Relaxed surfaces of CaGa4 (I4/mmm)

Miller indices refer to the conventional cell with roughly a = 4.3 Å, c = 10.8 Å. A slab's termination, or an adsorbate's site, needn't be the most stable one. Unless it was free, the lattice is the bulk crystal's, which may come from another functional.

A (112) slab (6 Ca and 24 Ga atoms), relaxed in r2SCAN+rVV10:
30
Lattice="6.1048 0 0 0 6.0808 0 0 0 29.4143" pbc="T T F"
Ga 3.118 0 7.624
Ga 1.339 1.754 7.942
Ga 1.339 4.327 7.942
Ca 4.372 3.04 8.135
Ga 5.546 0 8.299
Ga 1.895 3.04 10.241
Ga 6.069 1.391 10.601
Ga 6.069 4.69 10.601
Ca 3.054 0 10.804
Ga 4.173 3.04 11.223
Ga 0.434 0 12.821
Ga 4.626 1.622 13.366
Ca 1.556 3.04 13.417
Ga 4.626 4.459 13.366
Ga 2.678 0 13.884
Ga 5.037 3.04 15.53
Ca 0.054 0 15.997
Ga 3.088 1.419 16.048
Ga 3.088 4.662 16.048
Ga 1.176 3.04 16.593
Ga 3.542 0 18.192
Ca 4.66 3.04 18.61
Ga 1.645 1.649 18.813
Ga 1.645 4.432 18.813
Ga 5.819 0 19.173
Ga 2.169 3.04 21.115
Ca 3.343 0 21.279
Ga 0.27 1.286 21.472
Ga 0.27 4.795 21.472
Ga 4.597 3.04 21.79

A (100) slab (6 Ca and 24 Ga atoms), relaxed in r2SCAN+rVV10:
30
Lattice="4.2998 0 0 0 10.5876 0 0 0 25.7695" pbc="T T F"
Ga 2.15 2.621 7.411
Ga 0 4.035 7.405
Ga 0 6.553 7.405
Ga 2.15 7.966 7.411
Ca 0 0 7.676
Ga 2.15 1.239 9.643
Ga 0 2.717 9.636
Ga 0 7.871 9.636
Ga 2.15 9.348 9.643
Ca 2.15 5.294 9.664
Ca 0 0 11.812
Ga 2.15 2.658 11.815
Ga 0 4.079 11.823
Ga 0 6.508 11.823
Ga 2.15 7.93 11.815
Ga 2.15 1.214 13.947
Ga 2.15 9.373 13.947
Ga 0 2.636 13.954
Ca 2.15 5.294 13.957
Ga 0 7.952 13.954
Ca 0 0 16.105
Ga 2.15 2.577 16.133
Ga 0 4.055 16.126
Ga 0 6.533 16.126
Ga 2.15 8.011 16.133
Ca 2.15 5.294 18.093
Ga 2.15 1.259 18.364
Ga 0 2.673 18.359
Ga 0 7.915 18.359
Ga 2.15 9.329 18.364

A (103) slab (6 Ca and 24 Ga atoms), relaxed in r2SCAN+rVV10:
30
Lattice="4.2998 0 0 -2.1499 8.344 0 0 0 30.0238" pbc="T T F"
Ga 0 7.195 7.298
Ga 2.15 1.398 7.583
Ca 2.15 4.93 8.123
Ga 0 2.491 8.417
Ga 2.15 8.209 8.8
Ga 0 6.794 10.038
Ga 0 4.163 10.317
Ca 2.15 1.657 10.916
Ga 2.15 7.533 11.363
Ga 2.15 4.989 11.588
Ga 0 3.445 12.851
Ga 0 0.875 13.147
Ca 0 6.717 13.625
Ga 2.15 4.204 14.116
Ga 2.15 1.651 14.379
Ga 0 0.116 15.645
Ga 2.15 5.906 15.908
Ca 0 3.394 16.399
Ga 2.15 0.891 16.877
Ga 0 6.665 17.173
Ga 2.15 5.122 18.436
Ga 2.15 2.577 18.661
Ca 0 0.11 19.108
Ga 0 5.948 19.706
Ga 0 3.316 19.986
Ga 2.15 1.902 21.224
Ga 0 7.619 21.607
Ca 2.15 5.181 21.901
Ga 0 0.369 22.441
Ga 0 2.916 22.725

A (110) slab (10 Ca and 40 Ga atoms), relaxed in r2SCAN+rVV10:
50
Lattice="6.0808 0 0 0 10.5876 0 0 0 30.2221" pbc="T T F"
Ca 3.04 5.294 7.94
Ga 0 4.076 7.975
Ga 0 6.512 7.975
Ga 1.78 2.599 8.95
Ga 4.301 2.599 8.95
Ga 1.78 7.988 8.95
Ga 4.301 7.988 8.95
Ga 0 1.236 10.145
Ga 0 9.352 10.145
Ca 3.04 0 10.368
Ga 3.04 4.069 10.849
Ga 3.04 6.519 10.849
Ca 0 5.294 10.904
Ga 1.356 2.614 12.032
Ga 4.725 2.614 12.032
Ga 1.356 7.973 12.032
Ga 4.725 7.973 12.032
Ca 0 0 13.395
Ga 3.04 1.227 13.356
Ga 3.04 9.36 13.356
Ga 0 4.066 13.828
Ca 3.04 5.294 13.793
Ga 0 6.522 13.828
Ga 1.667 2.647 15.111
Ga 4.414 2.647 15.111
Ga 1.667 7.941 15.111
Ga 4.414 7.941 15.111
Ca 3.04 0 16.429
Ga 0 1.228 16.394
Ga 0 9.36 16.394
Ca 0 5.294 16.827
Ga 3.04 4.066 16.866
Ga 3.04 6.521 16.866
Ga 1.356 2.68 18.191
Ga 4.725 2.68 18.191
Ga 1.356 7.908 18.191
Ga 4.725 7.908 18.191
Ca 0 0 19.318
Ga 3.04 1.225 19.374
Ga 3.04 9.363 19.374
Ca 3.04 5.294 19.854
Ga 0 4.058 20.077
Ga 0 6.53 20.077
Ga 1.78 2.695 21.272
Ga 4.301 2.695 21.272
Ga 1.78 7.893 21.272
Ga 4.301 7.893 21.272
Ga 0 1.218 22.247
Ga 0 9.37 22.247
Ca 3.04 0 22.283

A (301) slab (16 Ca and 64 Ga atoms), relaxed in r2SCAN+rVV10:
80
Lattice="4.2998 0 0 0 32.0524 0 0 0 26.3825" pbc="T T F"
Ca 0 0.226 7.832
Ga 2.15 2.587 7.811
Ga 0 18.842 7.918
Ga 0 3.95 7.977
Ga 2.15 20.124 8.074
Ga 0 6.446 8.252
Ga 2.15 7.844 8.41
Ga 2.15 22.587 8.44
Ga 0 23.98 8.542
Ca 0 10.443 9.011
Ga 2.15 12.964 9.029
Ga 0 29.027 8.992
Ca 2.15 26.46 9.093
Ga 0 14.316 9.291
Ga 2.15 30.461 9.298
Ga 0 16.807 9.376
Ga 2.15 0.876 9.875
Ga 0 2.383 10.045
Ga 2.15 18.338 10.019
Ca 2.15 4.942 10.35
Ca 0 21.041 10.48
Ga 0 7.472 10.63
Ga 2.15 8.94 10.801
Ga 2.15 23.591 10.799
Ga 0 25.049 10.95
Ga 2.15 11.378 11.146
Ga 0 27.501 11.24
Ga 2.15 28.925 11.33
Ga 0 12.819 11.366
Ca 2.15 15.425 11.592
Ca 0 31.415 11.769
Ga 0 18.001 11.899
Ga 2.15 2.063 12.181
Ga 0 3.486 12.327
Ga 2.15 19.418 12.462
Ga 0 5.891 12.677
Ga 2.15 21.872 12.727
Ga 2.15 7.289 12.803
Ga 0 23.346 12.917
Ca 0 9.833 13.143
Ca 2.15 26.023 13.24
Ga 2.15 12.51 13.466
Ga 0 28.567 13.579
Ga 0 13.984 13.656
Ga 2.15 29.965 13.705
Ga 0 16.439 13.92
Ga 2.15 0.317 14.055
Ga 0 1.741 14.201
Ga 2.15 17.855 14.483
Ca 2.15 4.441 14.614
Ca 0 20.431 14.791
Ga 2.15 23.037 15.017
Ga 0 6.931 15.053
Ga 2.15 8.356 15.143
Ga 0 24.478 15.237
Ga 2.15 10.808 15.433
Ga 0 12.266 15.583
Ga 0 26.917 15.581
Ga 2.15 28.384 15.753
Ca 2.15 14.815 15.903
Ca 0 30.914 16.033
Ga 2.15 1.421 16.337
Ga 0 17.518 16.363
Ga 0 2.928 16.508
Ga 2.15 19.05 17.007
Ga 0 5.395 17.084
Ga 2.15 21.54 17.091
Ca 0 9.396 17.289
Ga 2.15 6.829 17.39
Ga 0 22.893 17.353
Ca 2.15 25.414 17.371
Ga 2.15 11.876 17.84
Ga 0 13.269 17.943
Ga 0 28.012 17.972
Ga 2.15 29.411 18.131
Ga 0 15.732 18.309
Ga 2.15 31.906 18.405
Ga 2.15 17.015 18.464
Ga 0 1.217 18.571
Ca 2.15 3.577 18.55

A (101) slab (8 Ca and 32 Ga atoms), relaxed in r2SCAN+rVV10:
40
Lattice="4.2998 0 0 0 11.4274 0 0 0 30.9552" pbc="T T F"
Ca 0 11.386 7.985
Ga 2.15 2.217 8.375
Ga 0 8.136 8.561
Ga 0 3.423 8.884
Ga 2.15 9.312 9.111
Ga 0 5.825 9.486
Ga 2.15 0.166 10.106
Ga 2.15 7.121 10.474
Ga 0 1.539 10.633
Ca 2.15 4 11.36
Ca 0 9.73 11.639
Ga 0 6.489 12.193
Ga 2.15 0.79 12.623
Ga 0 2.146 13.087
Ga 2.15 7.738 13.064
Ga 0 4.482 13.789
Ga 2.15 10.038 13.975
Ga 0 11.409 14.508
Ga 2.15 5.69 14.57
Ca 2.15 2.551 15.458
Ca 0 8.118 15.498
Ga 0 4.98 16.386
Ga 2.15 10.688 16.447
Ga 0 0.631 16.981
Ga 2.15 6.187 17.167
Ga 0 2.931 17.892
Ga 2.15 8.523 17.868
Ga 0 9.879 18.332
Ga 2.15 4.181 18.762
Ca 2.15 0.939 19.316
Ca 0 6.669 19.595
Ga 2.15 9.131 20.322
Ga 0 3.549 20.481
Ga 0 10.503 20.849
Ga 2.15 4.845 21.469
Ga 0 1.358 21.844
Ga 2.15 7.246 22.071
Ga 2.15 2.534 22.394
Ga 0 8.453 22.581
Ca 2.15 10.711 22.97

A (213) slab (14 Ca and 56 Ga atoms), relaxed in r2SCAN+rVV10:
70
Lattice="9.6147 0 0 -1.9229 12.0572 0 0 0 26.8399" pbc="T T F"
Ca 0.384 0.163 7.812
Ga 3.032 1.852 7.942
Ga -0.017 9.412 7.944
Ga 1.006 3.305 7.983
Ga 1.98 7.95 7.977
Ga 2.103 5.515 8.499
Ga 3.307 9.938 8.624
Ga 1.289 11.521 8.623
Ga 4.149 3.911 8.727
Ca 4.796 7.091 9.237
Ca 5.814 1.087 9.312
Ga 8.602 2.649 9.35
Ga 7.637 8.75 9.337
Ga 6.589 4.258 9.497
Ga 5.662 10.34 9.522
Ga 7.811 6.391 10.242
Ga 0.189 4.764 10.31
Ga -0.714 10.755 10.439
Ga 8.791 0.394 10.529
Ca 1.991 1.888 10.991
Ca 0.944 7.879 10.965
Ga 2.79 5.14 11.157
Ga 3.754 9.456 11.217
Ga 4.767 3.487 11.302
Ga 1.864 11.18 11.281
Ga 5.974 5.598 12.074
Ga 4.95 11.567 12.084
Ga 3.933 7.189 12.226
Ga 4.938 1.224 12.279
Ca 7.712 2.805 12.547
Ca 6.728 8.798 12.5
Ga 0.893 4.4 12.875
Ga 8.508 6.048 12.887
Ga -0.089 10.349 12.91
Ga 9.503 0.005 13.015
Ga 2.996 0.407 13.825
Ga 1.05 2.12 13.93
Ga 2.068 6.421 13.953
Ga 0.069 8.068 13.965
Ca 3.848 3.671 14.339
Ca 2.864 9.664 14.293
Ga 6.643 5.28 14.613
Ga 5.638 11.245 14.561
Ga 5.626 0.902 14.756
Ga 4.603 6.87 14.765
Ga 5.809 8.982 15.538
Ga 8.712 1.289 15.559
Ga 6.822 3.013 15.623
Ga 7.786 7.329 15.683
Ca -1.029 10.581 15.849
Ca 0.018 4.589 15.875
Ga 3.708 0.018 16.311
Ga 1.676 1.714 16.401
Ga 0.773 7.704 16.53
Ga 2.765 6.078 16.598
Ga 4.914 2.129 17.318
Ga 3.987 8.211 17.343
Ga 2.939 3.719 17.503
Ga 1.974 9.82 17.49
Ca 4.762 11.382 17.528
Ca 5.78 5.378 17.603
Ga 6.427 8.558 18.113
Ga 9.287 0.948 18.217
Ga 7.27 2.531 18.216
Ga 8.473 6.954 18.341
Ga 0.978 3.057 18.896
Ga 8.596 4.519 18.863
Ga -0.044 9.164 18.857
Ga 7.544 10.617 18.898
Ca 2.5 0.249 19.028

A (116) slab (7 Ca and 28 Ga atoms), relaxed in r2SCAN+rVV10:
35
Lattice="6.0808 0 0 0 10.5462 0 0 0 25.1252" pbc="T T F"
Ga 0 3.912 7.566
Ga 1.805 5.588 7.783
Ga 4.276 5.588 7.783
Ca 0 0.162 8.237
Ga 0 7.296 8.299
Ga 3.04 0.649 8.644
Ga 1.513 2.688 9.4
Ga 4.568 2.688 9.4
Ca 3.04 8.052 9.444
Ga 3.04 4.656 9.981
Ga 0 8.621 10.463
Ga 1.659 0.087 10.992
Ga 4.422 0.087 10.992
Ca 0 5.312 11.026
Ga 0 2.012 11.515
Ga 3.04 6.008 12.017
Ca 3.04 2.685 12.563
Ga 1.458 7.958 12.563
Ga 4.623 7.958 12.563
Ga 3.04 9.908 13.108
Ga 0 3.358 13.61
Ca 0 0.058 14.099
Ga 1.659 5.283 14.133
Ga 4.422 5.283 14.133
Ga 0 7.295 14.663
Ga 3.04 0.713 15.145
Ga 1.513 2.682 15.725
Ga 4.568 2.682 15.725
Ca 3.04 7.864 15.682
Ga 3.04 4.721 16.481
Ga 0 8.62 16.826
Ca 0 5.208 16.888
Ga 1.805 10.328 17.342
Ga 4.276 10.328 17.342
Ga 0 1.458 17.56

A (301) slab (8 Ca and 32 Ga atoms), relaxed in r2SCAN+rVV10 with the first 16 atoms held:
40
Lattice="4.2998 0 0 -2.1499 16.0262 0 0 0 26.0274" pbc="T T F"
Ga 2.15 8.998 10.898
Ga 2.15 11.409 11.224
Ga 0 12.826 11.416
Ca 2.15 15.449 11.771
Ga 2.15 2.046 12.126
Ga 0 3.464 12.318
Ga 0 5.875 12.644
Ga 2.15 7.292 12.836
Ca 0 9.915 13.191
Ga 2.15 12.538 13.546
Ga 0 13.956 13.738
Ga 2.15 0.34 14.065
Ga 0 1.758 14.256
Ca 2.15 4.381 14.612
Ga 0 7.004 14.967
Ga 2.15 8.421 15.159
Ca 0.001 0.165 7.838
Ga 2.15 2.59 7.783
Ga 0 3.969 7.973
Ga -0.001 6.474 8.312
Ga 2.149 7.904 8.474
Ga 2.151 12.985 9.025
Ca 0 10.456 9.063
Ga 0.002 14.39 9.374
Ga 2.151 0.854 9.821
Ga 0.001 2.382 10.016
Ca 2.15 4.957 10.342
Ga 0.001 7.523 10.666
Ga 2.15 10.848 15.506
Ga 0 12.29 15.703
Ca 2.15 14.797 15.965
Ga 2.148 1.517 16.393
Ga -0.003 3.001 16.75
Ga -0.002 5.461 16.992
Ga 2.148 6.814 17.256
Ca -0.001 9.354 17.31
Ga 2.15 11.873 17.936
Ga 0.001 13.275 18.078
Ga 0 15.745 18.343
Ga 0 1.031 18.37

A (105) slab (12 Ca and 48 Ga atoms), relaxed in r2SCAN+rVV10:
60
Lattice="4.2998 0 0 0 23.9647 0 0 0 26.4179" pbc="T T F"
Ga 2.15 2.413 7.264
Ca 0 0.218 7.707
Ga 0 14.825 7.802
Ga 0 17.304 7.874
Ga 2.15 4.814 8.091
Ga 0 3.07 8.939
Ga 0 10.41 9.015
Ga 0 5.674 9.139
Ga 2.15 15.082 9.081
Ga 2.15 17.693 9.148
Ga 2.15 22.549 9.227
Ca 2.15 8.062 9.361
Ca 0 20.179 9.519
Ga 0 12.957 9.72
Ga 2.15 1.272 9.842
Ga 2.15 11.092 10.601
Ga 0 23.191 10.773
Ga 0 1.749 11.234
Ga 2.15 13.645 11.175
Ca 2.15 4.253 11.411
Ga 0 6.831 11.363
Ca 0 16.215 11.372
Ga 2.15 18.792 11.397
Ga 0 9.448 11.6
Ga 2.15 21.437 11.671
Ga 2.15 7.334 12.759
Ga 0 19.338 12.773
Ga 2.15 9.887 13.029
Ga 0 21.915 13.079
Ca 2.15 0.466 13.243
Ca 0 12.336 13.175
Ga 2.15 14.852 13.339
Ga 0 2.915 13.389
Ga 2.15 17.429 13.645
Ga 0 5.469 13.659
Ga 0 15.33 14.746
Ga 2.15 3.354 14.818
Ca 0 8.549 15.006
Ga 0 17.975 15.021
Ca 2.15 20.553 15.046
Ga 2.15 5.971 15.055
Ga 2.15 11.054 15.184
Ga 0 23.123 15.243
Ga 2.15 13.576 15.645
Ga 0 1.71 15.817
Ga 0 11.53 16.576
Ga 2.15 23.81 16.697
Ca 2.15 16.588 16.899
Ca 0 4.74 17.057
Ga 0 14.218 17.191
Ga 2.15 7.129 17.279
Ga 0 19.074 17.27
Ga 0 21.685 17.337
Ga 2.15 2.392 17.403
Ga 2.15 9.732 17.479
Ga 0 7.989 18.327
Ga 2.15 19.463 18.544
Ga 2.15 21.942 18.615
Ca 2.15 12.585 18.711
Ga 0 10.39 19.153

A (215) slab (8 Ca and 32 Ga atoms), relaxed in r2SCAN+rVV10:
40
Lattice="8.6166 0 0 -3.2524 7.9792 0 0 0 25.6966" pbc="T T F"
Ga 3.136 0.33 7.606
Ga 1.764 2.556 7.58
Ga 5.518 1.025 7.872
Ca 2.098 5.695 7.936
Ga 4.289 3.165 8.241
Ga 5.283 5.527 8.793
Ga -0.895 6.316 8.988
Ga 4.169 7.859 9.001
Ca -1.079 3.111 9.21
Ga 1.196 0.676 9.495
Ga 2.142 3.137 10.273
Ga 0.801 5.374 10.67
Ca 4.329 0.625 10.836
Ga 4.565 3.887 10.79
Ga 3.301 6.121 10.948
Ga 7.515 0.624 11.633
Ga 1.348 1.339 12.056
Ca -2.125 6.111 12.065
Ga 6.304 2.839 12.21
Ga 0.128 3.579 12.473
Ga 0.979 6.103 13.223
Ga 3.42 6.844 13.486
Ga 3.011 0.365 13.64
Ca 3.232 3.572 13.631
Ga 5.46 1.08 14.063
Ga 6.422 3.562 14.749
Ca 0.031 1.079 14.861
Ga 5.159 5.796 14.907
Ga 0.306 4.309 15.027
Ga -1.036 6.546 15.423
Ga 3.163 1.027 16.202
Ca 2.186 6.572 16.487
Ga 5.554 1.824 16.695
Ga 2.002 3.367 16.709
Ga 4.44 4.156 16.904
Ga 5.435 6.518 17.456
Ga 7.458 0.679 17.824
Ca -0.992 3.988 17.761
Ga 1.223 1.374 18.091
Ga -0.657 7.127 18.117

A (118) slab (9 Ca and 36 Ga atoms), relaxed in r2SCAN+rVV10 with the first 18 atoms held:
45
Lattice="6.0808 0 0 3.0404 13.2639 0 0 0 26.1374" pbc="T T F"
Ca 6.081 4.226 11.249
Ga 6.081 7.499 11.15
Ga 6.081 0.952 11.347
Ga 4.561 9.464 11.855
Ga 7.601 9.464 11.855
Ga 3.04 4.711 12.364
Ca 3.04 1.438 12.462
Ga 6.081 11.428 12.56
Ga 4.561 6.676 13.069
Ga 7.601 6.676 13.069
Ga 6.081 1.923 13.577
Ca 3.04 11.914 13.675
Ga 3.04 8.641 13.774
Ga 1.52 3.888 14.282
Ga 4.561 3.888 14.282
Ga 6.081 12.399 14.791
Ca 6.081 9.126 14.889
Ga 6.081 5.853 14.987
Ga 6.081 3.036 7.851
Ga 1.791 4.771 8.095
Ga 4.29 4.771 8.09
Ga 6.079 12.855 8.302
Ga 6.081 6.435 8.81
Ca 6.081 9.846 8.978
Ga 1.613 1.606 9.348
Ga 4.468 1.611 9.359
Ga 3.041 10.195 9.672
Ca 3.041 7.041 10.041
Ga 3.038 3.645 10.166
Ga 7.629 12.237 10.545
Ga 4.532 12.238 10.552
Ga 1.491 1.093 15.502
Ga 4.591 1.093 15.505
Ga 3.043 9.627 16.002
Ca 3.043 6.297 16.078
Ga 3.04 3.134 16.434
Ga 4.506 11.568 16.79
Ga 7.658 11.567 16.78
Ca 6.081 3.454 17.102
Ga 6.084 6.862 17.338
Ga 6.083 0.327 17.742
Ca 3.042 0.583 18.145
Ga 4.292 8.505 18.078
Ga 7.875 8.502 18.087
Ga 6.085 10.2 18.44

A (104) slab (10 Ca and 40 Ga atoms), relaxed in r2SCAN+rVV10 with the first 15 atoms held:
50
Lattice="4.2998 0 0 0 20.1968 0 0 0 26.4724" pbc="T T F"
Ga 0 16.286 12.018
Ga 0 8.769 12.109
Ca 2.15 13.818 12.109
Ga 0 18.867 12.109
Ga 0 11.349 12.2
Ga 2.15 4.357 13.145
Ca 0 1.889 13.236
Ga 2.15 6.938 13.236
Ga 2.15 17.036 13.236
Ga 2.15 19.617 13.327
Ga 0 12.625 14.272
Ga 0 5.107 14.363
Ca 2.15 10.156 14.363
Ga 0 15.205 14.363
Ga 0 7.688 14.454
Ga 0 6.12 7.515
Ga 0 3.629 7.705
Ga 2.15 11.54 8.16
Ga 2.15 6.795 8.676
Ca 0 9.264 8.745
Ga 2.15 14.029 8.82
Ga 2.15 4.212 8.881
Ga 0 19.631 9.457
Ga 0 2.06 9.797
Ga 0 12.356 9.753
Ga 0 14.998 9.812
Ca 2.15 17.372 9.872
Ga 2.15 0.353 10.817
Ga 2.15 8.079 10.82
Ga 2.15 10.748 10.836
Ca 0 5.526 11.044
Ga 2.15 2.97 11.097
Ga 2.15 0.793 15.356
Ca 0 18.468 15.432
Ga 2.15 3.387 15.544
Ga 2.15 13.257 15.614
Ga 2.15 15.923 15.651
Ca 2.15 6.577 16.548
Ga 0 1.46 16.627
Ga 0 8.966 16.676
Ga 0 11.627 16.712
Ga 0 4.204 16.961
Ga 2.15 9.966 17.642
Ca 0 14.797 17.729
Ga 2.15 19.847 17.743
Ga 2.15 17.219 17.805
Ga 2.15 12.475 18.278
Ca 2.15 2.655 18.629
Ga 0 18.196 18.734
Ga 0 0.499 19.265

A (001) slab (6 Ca and 24 Ga atoms), relaxed in r2SCAN+rVV10:
30
Lattice="4.2998 0 0 0 8.5996 0 0 0 30.9014" pbc="T T F"
Ca 0 8.438 7.789
Ga 2.15 6.259 8.339
Ga 2.15 1.953 8.422
Ga 2.15 4.146 9.93
Ga 0 2.065 10.033
Ga 0 6.306 10.046
Ga 2.15 8.364 10.181
Ga 0 4.195 11.5
Ga 0 8.503 11.592
Ca 2.15 2.021 12.665
Ca 2.15 6.29 12.725
Ga 0 4.086 13.954
Ga 0 8.417 14.043
Ga 2.15 4.406 15.43
Ga 0 6.271 15.431
Ga 2.15 0.179 15.471
Ga 0 2.043 15.471
Ga 2.15 2.364 16.947
Ga 2.15 6.632 16.859
Ca 0 0.16 18.176
Ca 0 4.428 18.236
Ga 2.15 6.546 19.309
Ga 2.15 2.255 19.401
Ga 0 6.686 20.72
Ga 2.15 0.144 20.856
Ga 2.15 4.384 20.868
Ga 0 2.304 20.971
Ga 0 4.497 22.479
Ga 0 0.19 22.562
Ca 2.15 6.612 23.112

A (114) slab (12 Ca and 48 Ga atoms), relaxed in r2SCAN+rVV10:
60
Lattice="6.0808 0 0 0 16.1246 0 0 0 26.9982" pbc="T T F"
Ca 0 0.05 7.781
Ga 3.04 0.751 8.147
Ga 0 9.639 8.076
Ga 1.819 11.284 8.197
Ga 4.262 11.284 8.197
Ga 0 13.029 8.398
Ga 1.345 2.774 8.525
Ga 4.736 2.774 8.525
Ga 3.04 4.608 8.698
Ca 0 5.604 9.54
Ca 3.04 13.932 9.456
Ga 3.04 6.776 9.92
Ga 1.366 8.716 10.182
Ga 4.715 8.716 10.182
Ga 0 14.636 10.386
Ga 1.647 0.6 10.546
Ga 4.434 0.6 10.546
Ga 3.04 10.644 10.531
Ga 0 2.572 10.8
Ca 0 11.514 11.368
Ca 3.04 3.445 11.683
Ga 1.693 6.388 12.3
Ga 4.388 6.388 12.3
Ga 3.04 12.373 12.307
Ga 0 4.442 12.43
Ga 0 8.325 12.469
Ga 1.478 14.445 12.537
Ga 4.603 14.445 12.537
Ga 3.04 0.356 12.768
Ca 3.04 9.235 13.368
Ca 0 1.193 13.63
Ga 0 10.072 14.23
Ga 3.04 2.103 14.529
Ga 1.562 12.108 14.461
Ga 4.519 12.108 14.461
Ga 3.04 5.986 14.568
Ga 1.347 4.04 14.698
Ga 4.734 4.04 14.698
Ga 0 14.18 14.692
Ca 0 6.983 15.315
Ca 3.04 15.038 15.63
Ga 3.04 7.856 16.198
Ga 1.393 9.828 16.452
Ga 4.688 9.828 16.452
Ga 0 15.909 16.467
Ga 3.04 11.916 16.612
Ga 1.675 1.712 16.817
Ga 4.406 1.712 16.817
Ga 0 3.652 17.078
Ca 3.04 4.824 17.459
Ca 0 12.621 17.542
Ga 0 5.82 18.3
Ga 1.695 7.654 18.474
Ga 4.386 7.654 18.474
Ga 3.04 13.523 18.6
Ga 1.222 15.268 18.801
Ga 4.859 15.268 18.801
Ga 3.04 0.789 18.923
Ga 0 9.676 18.851
Ca 3.04 10.378 19.217

A (101) slab (4 Ca and 16 Ga atoms), relaxed in r2SCAN+rVV10 with the first 8 atoms held:
20
Lattice="4.2998 0 0 -2.1499 5.7137 0 0 0 29.9593" pbc="T T F"
Ga 2.15 0.834 12.49
Ga 0 2.16 13.028
Ga 0 4.414 13.943
Ga 0 0.026 14.482
Ca 2.15 2.478 15.478
Ga 0 4.93 16.474
Ga 0 0.542 17.012
Ga 0 2.796 17.927
Ca 0 0.114 7.847
Ga 2.15 2.45 8.235
Ga 0 3.705 8.873
Ga 2.15 0.287 9.972
Ga 0 1.689 10.493
Ca 2.15 4.096 11.5
Ga 2.15 4.155 18.572
Ca 2.15 0.899 19.446
Ga 0 3.462 20.417
Ga 2.15 4.784 21.253
Ga 0 1.406 21.983
Ga 2.15 2.566 22.406

A (109) slab (10 Ca and 40 Ga atoms), relaxed in r2SCAN+rVV10:
50
Lattice="4.2998 0 0 -2.1499 20.0602 0 0 0 26.2897" pbc="T T F"
Ga -0.003 5.181 7.718
Ga -0.009 2.718 7.884
Ga 2.147 6.514 7.977
Ga 2.149 8.983 8.25
Ca 0 15.551 8.267
Ga 2.15 17.847 8.293
Ga 2.142 1.972 8.989
Ca 0 11.238 9.181
Ga 0.001 0.172 9.26
Ga 2.15 13.655 9.422
Ga 2.146 4.47 9.591
Ga 0.001 18.023 10.018
Ca -0.001 7.098 10.361
Ga 2.149 16.158 10.533
Ga 2.148 9.464 10.748
Ga 2.153 0.318 10.92
Ga 0.002 13.847 11.093
Ca 0 2.791 11.517
Ga 2.148 11.991 11.537
Ga 2.153 5.331 11.955
Ga -0.001 16.22 11.993
Ga -0.002 9.624 12.31
Ca 2.151 18.695 12.59
Ga 2.147 7.774 12.823
Ga -0.003 12.065 13.042
Ga 2.153 1.141 13.248
Ga 0.003 5.432 13.467
Ca 2.149 14.571 13.7
Ga 2.152 3.582 13.98
Ga -0.003 7.875 14.334
Ga 0.001 17.047 14.296
Ga 0.002 1.215 14.752
Ca 2.15 10.416 14.773
Ga -0.002 19.419 15.197
Ga -0.003 12.888 15.37
Ga 0.002 3.742 15.541
Ga 2.15 17.109 15.756
Ca 2.151 6.108 15.929
Ga -0.001 15.244 16.272
Ga 0.004 8.736 16.699
Ga 2.15 19.611 16.868
Ga 2.149 13.034 17.029
Ca 2.15 1.968 17.108
Ga 0.008 11.234 17.3
Ga 0.001 4.223 18.04
Ga 2.15 15.42 17.997
Ca 0 17.716 18.022
Ga 0.003 6.692 18.313
Ga 2.159 10.488 18.406
Ga 2.153 8.025 18.572

A (105) slab (6 Ca and 24 Ga atoms), relaxed in r2SCAN+rVV10 with the first 12 atoms held:
30
Lattice="4.2998 0 0 -2.1499 11.9823 0 0 0 26.2764" pbc="T T F"
Ga 0 1.801 11.168
Ca 2.15 4.267 11.309
Ga 0 6.734 11.451
Ga 0 9.294 11.784
Ga 2.15 7.366 12.734
Ga 2.15 9.926 13.067
Ca 2.15 0.41 13.209
Ga 0 2.876 13.35
Ga 0 5.437 13.684
Ga 2.15 3.508 14.634
Ga 2.15 6.069 14.967
Ca 0 8.535 15.109
Ga 2.15 2.404 7.352
Ca 0.001 0.201 7.8
Ga 2.157 4.863 8.094
Ga 0.002 3.135 8.897
Ga 0.008 5.749 9.126
Ga 0.002 10.465 9.308
Ca 2.151 8.09 9.5
Ga 2.15 1.177 9.902
Ga 2.149 11.187 10.803
Ga 2.218 11.065 15.253
Ga -0.12 1.636 15.725
Ga -0.008 11.796 16.61
Ca -0.002 4.666 16.927
Ga 2.041 2.387 17.19
Ga 2.299 7.201 17.254
Ga 1.565 9.816 17.428
Ga 0.184 7.57 18.445
Ga -0.659 9.901 18.637
